Relaxed crystal structures

Ga2SbP (R3m), relaxed in r2SCAN+rVV10:
{"group": "R3m", "cell": {"a": 4.081, "c": 20.085}, "sites": [["Ga", "3a", 0, 0, 0], ["Ga", "3a", 0, 0, 0.5147], ["Sb", "3a", 0, 0, 0.1314], ["P", "3a", 0, 0, 0.6316]]}
